Relaxed surfaces of PdGe64 (R-3m)

Miller indices refer to the conventional cell with roughly a = 16.3 Å, c = 20.0 Å. A slab's termination, or an adsorbate's site, needn't be the most stable one. Unless it was free, the lattice is the bulk crystal's, which may come from another functional.

A (0001) slab (128 Ge and 2 Pd atoms), relaxed in r2SCAN with the first 65 atoms held:
130
Lattice="16.1204 0 0 8.0602 13.9607 0 0 0 25.035" pbc="T T F"
Ge 2.127 1.228 10.431
Ge 13.993 1.228 10.431
Ge 8.06 4.654 10.393
Ge 16.12 4.715 10.384
Ge 8.06 11.504 10.431
Ge 12.143 11.603 10.384
Ge 20.098 11.603 10.384
Ge 6.052 1.163 10.454
Ge 10.069 1.163 10.454
Ge 4.033 4.659 10.454
Ge 12.087 4.659 10.454
Ge 6.042 8.138 10.454
Ge 10.079 8.138 10.454
Ge 14.116 8.15 10.46
Ge 18.124 8.15 10.46
Ge 16.12 11.621 10.46
Pd 0 0 10.854
Ge 8.06 2.339 11.248
Ge 6.056 5.811 11.248
Ge 10.064 5.811 11.248
Ge 4.083 2.357 11.323
Ge 12.037 2.357 11.323
Ge 16.12 2.456 11.276
Ge 14.102 5.822 11.254
Ge 18.139 5.822 11.254
Ge 8.06 9.246 11.323
Ge 12.093 9.301 11.254
Ge 16.12 9.307 11.314
Ge 20.148 9.301 11.254
Ge 10.188 12.732 11.276
Ge 22.053 12.732 11.276
Ge 14.112 12.798 11.254
Ge 18.129 12.798 11.254
Ge 8.06 2.339 13.713
Ge 16.12 2.357 13.728
Ge 6.056 5.811 13.713
Ge 10.065 5.811 13.713
Ge 14.109 5.809 13.712
Ge 18.132 5.809 13.712
Ge 12.085 9.314 13.712
Ge 20.155 9.314 13.712
Ge 10.101 12.782 13.728
Ge 14.097 12.798 13.712
Ge 18.144 12.798 13.712
Ge 22.139 12.782 13.728
Ge 4.033 2.329 13.778
Ge 12.087 2.329 13.778
Ge 8.06 9.304 13.778
Ge 16.12 9.307 13.791
Ge 0 0 14.488
Ge 8.06 0.004 14.502
Ge 4.033 6.979 14.502
Ge 12.087 6.979 14.502
Ge 6.056 3.496 14.567
Ge 10.065 3.496 14.567
Ge 14.109 3.498 14.567
Ge 18.132 3.498 14.567
Ge 8.06 6.968 14.567
Ge 16.12 6.95 14.551
Ge 10.084 10.47 14.567
Ge 14.079 10.486 14.551
Ge 18.162 10.486 14.551
Ge 22.157 10.47 14.567
Ge 12.095 13.953 14.567
Ge 20.146 13.953 14.567
Ge 14.157 3.439 6.736
Ge 18.084 3.439 6.736
Ge 10.057 10.541 6.736
Ge 22.184 10.541 6.736
Ge 12.02 13.941 6.736
Ge 20.221 13.941 6.736
Ge 6.004 3.466 7.399
Ge 10.116 3.466 7.399
Ge 16.12 6.849 7.37
Ge 8.06 7.028 7.399
Ge 13.992 10.536 7.37
Ge 18.249 10.536 7.37
Ge 8.06 0.058 7.657
Ge 4.08 6.951 7.657
Ge 12.04 6.951 7.657
Ge 5.866 1.086 7.927
Ge 10.255 1.086 7.927
Ge 16.12 4.45 7.901
Ge 3.873 4.537 7.927
Ge 12.247 4.537 7.927
Ge 8.06 4.654 7.912
Ge 6.068 8.338 7.927
Ge 10.053 8.338 7.927
Ge 11.914 11.736 7.901
Ge 20.327 11.736 7.901
Ge 0 0 8.022
Ge 2.148 1.24 7.956
Ge 13.972 1.24 7.956
Ge 14.137 8.162 7.956
Ge 18.104 8.162 7.956
Ge 8.06 11.48 7.956
Ge 16.12 11.597 7.956
Ge 0 0 17.002
Ge 8.06 0.24 17.024
Ge 16.12 6.747 17.035
Ge 4.238 6.86 17.024
Ge 11.882 6.86 17.024
Ge 13.903 10.587 17.035
Ge 18.337 10.587 17.035
Ge 5.939 3.429 17.061
Ge 10.181 3.429 17.061
Ge 14.091 3.657 17.076
Ge 18.15 3.657 17.076
Ge 8.06 7.103 17.061
Ge 10.213 10.375 17.076
Ge 22.028 10.375 17.076
Ge 12.242 13.89 17.076
Ge 19.999 13.89 17.076
Ge 2.118 1.223 17.281
Ge 14.002 1.223 17.281
Ge 8.06 4.654 17.273
Ge 14.002 8.084 17.319
Ge 18.238 8.084 17.319
Ge 8.06 11.515 17.281
Ge 16.12 11.753 17.319
Pd 16.12 9.307 17.884
Ge 6.052 1.182 18.174
Ge 10.069 1.182 18.174
Ge 4.049 4.65 18.174
Ge 12.071 4.65 18.174
Ge 6.058 8.129 18.174
Ge 10.062 8.129 18.174
Ge 16.12 4.556 18.264
Ge 12.006 11.682 18.264
Ge 20.235 11.682 18.264
